Relaxed surfaces of GeZnCu2S4 (I-42m)

Miller indices refer to the conventional cell with roughly a = 5.4 Å, c = 10.6 Å. A slab's termination, or an adsorbate's site, needn't be the most stable one. Unless it was free, the lattice is the bulk crystal's, which may come from another functional.

A (001) slab (6 Cu, 3 Ge, 12 S and 3 Zn atoms), relaxed in r2SCAN:
24
Lattice="5.2816 0 0 0 5.2816 0 0 0 30.0728" pbc="T T F"
Cu 0 2.641 8.055
S 3.875 1.106 8.336
S 1.407 4.176 8.336
Ge 0 0 9.726
Zn 2.641 2.641 9.681
S 1.273 1.292 11.077
S 4.009 3.99 11.077
Cu 2.641 0 12.367
Cu 0 2.641 12.392
S 3.917 1.359 13.688
S 1.365 3.923 13.688
Zn 0 0 15.036
Ge 2.641 2.641 15.036
S 1.365 1.359 16.385
S 3.917 3.923 16.385
Cu 2.641 0 17.706
Cu 0 2.641 17.68
S 4.009 1.292 18.996
S 1.273 3.99 18.996
Ge 0 0 20.347
Zn 2.641 2.641 20.392
S 1.407 1.106 21.737
S 3.875 4.176 21.737
Cu 0 2.641 22.018

A (001) slab (6 Cu, 3 Ge, 12 S and 3 Zn atoms), relaxed in r2SCAN with the first 8 atoms held:
24
Lattice="5.2816 0 0 0 5.2816 0 0 0 28.7659" pbc="T T F"
Cu 2.641 0 12.381
Cu 0 2.641 12.381
S 4.003 1.279 13.688
S 1.279 4.003 13.688
Ge 0 0 15.036
Zn 2.641 2.641 15.036
S 1.279 1.279 16.385
S 4.003 4.003 16.385
Cu 2.641 0 7.3
Cu 0 2.641 7.3
S 4.083 1.199 8.141
S 1.199 4.083 8.141
Ge 2.641 2.641 9.615
Zn 0 0 9.791
S 1.352 1.352 11.067
S 3.929 3.929 11.067
Cu 2.641 0 17.746
Cu 0 2.641 17.746
S 3.92 1.362 18.993
S 1.362 3.92 18.993
Ge 2.641 2.641 20.435
Zn 0 0 20.453
S 1.379 1.379 21.69
S 3.903 3.903 21.69

A (112) slab (8 Cu, 4 Ge, 16 S and 4 Zn atoms), relaxed in r2SCAN with the first 16 atoms held:
32
Lattice="6.4926 0 0 0 7.4693 0 0 0 24.1044" pbc="T T F"
S 5.39 1.809 10.149
S 2.211 3.735 10.125
S 5.39 5.66 10.149
S 2.144 0 10.221
Ge 0 0 10.925
Cu 3.246 1.867 10.925
Zn 0 3.735 10.925
Cu 3.246 5.602 10.925
S 0.063 0 13.18
S 3.241 1.926 13.204
S 3.241 5.544 13.204
S 6.488 3.735 13.275
Zn 4.344 0 13.979
Cu 1.098 1.867 13.979
Ge 4.344 3.735 13.979
Cu 1.098 5.602 13.979
S 4.365 0 7.1
S 1.07 1.94 7.059
S 4.274 3.735 7.116
S 1.07 5.529 7.059
Zn 2.193 0 7.766
Cu 5.365 1.858 7.776
Ge 2.151 3.735 7.821
Cu 5.365 5.611 7.776
S 4.252 0 16.322
S 1.136 1.745 16.315
S 4.405 3.735 16.258
S 1.136 5.725 16.315
Cu 5.462 1.807 16.487
Zn 2.117 3.735 16.46
Cu 5.462 5.663 16.487
Ge 2.232 0 17.548

A (102) slab (12 Cu, 6 Ge, 24 S and 6 Zn atoms), relaxed in r2SCAN:
48
Lattice="5.2816 0 0 0 14.9802 0 0 0 23.5903" pbc="T T F"
S 3.94 5.743 6.789
S 4.113 13.193 6.804
S 3.91 1.923 7.114
S 3.941 9.484 7.081
Cu 5.025 0.045 7.604
Zn 4.963 3.958 7.564
Cu 4.859 7.552 7.594
Ge 4.819 11.384 7.773
Cu 2.875 5.647 8.771
Cu 2.947 13.105 8.771
Ge 2.691 1.913 8.962
S 1.47 3.805 9.042
S 1.299 7.396 9.044
Zn 2.626 9.267 9.006
S 1.407 11.349 8.967
S 1.489 14.971 8.953
Zn 0.07 0.066 10.848
S 3.976 1.964 10.836
Cu 0.063 3.805 10.849
S 4.02 5.675 10.808
Cu 0.063 11.261 10.813
S 3.99 13.117 10.837
Ge 0.036 7.503 10.906
S 4.047 9.382 10.911
Cu 2.704 1.906 12.741
Zn 2.711 5.645 12.743
S 1.406 11.309 12.679
Ge 2.676 13.188 12.684
S 1.379 0.036 12.782
S 1.335 3.747 12.754
S 1.349 7.575 12.753
Cu 2.703 9.43 12.777
S 4.111 1.906 14.549
S 3.94 13.295 14.547
Ge 0.05 3.798 14.628
S 4.13 5.72 14.637
S 4.048 9.342 14.624
Zn 5.267 11.424 14.585
Cu 0.234 0.064 14.82
Cu 0.306 7.586 14.819
Ge 2.178 9.307 15.818
Zn 2.322 1.753 16.027
Cu 2.384 5.666 15.987
Cu 2.219 13.14 15.996
S 1.269 3.788 16.476
S 1.301 11.207 16.51
S 1.472 7.498 16.787
S 1.299 14.948 16.802

A (110) slab (6 Cu, 3 Ge, 12 S and 3 Zn atoms), relaxed in r2SCAN with the first 8 atoms held:
24
Lattice="6.4926 0 0 -2.1961 6.1099 0 0 0 23.5351" pbc="T T F"
Ge 0 0 10.805
S -0.063 2.255 10.805
Zn 2.148 3.055 10.805
S 2.153 5.406 10.805
S -1.093 5.334 12.614
Cu 3.246 0 12.672
S 3.251 2.279 12.73
Cu -1.098 3.055 12.672
Ge 2.181 3.032 6.874
S -0.065 2.443 6.976
S 1.975 5.345 6.976
Zn 6.107 0.271 7.485
Cu 3.27 0.046 8.901
S 3.209 2.309 8.881
Cu 5.359 3.017 8.901
S -1.111 5.347 8.986
S 0.035 2.311 14.519
S 2.133 5.296 14.519
Ge 2.181 3.032 14.588
Zn -2.105 6.046 14.687
Cu 2.898 0.12 15.949
Cu 5.164 3.342 15.949
S 3.226 2.297 16.387
S -1.194 5.405 16.643
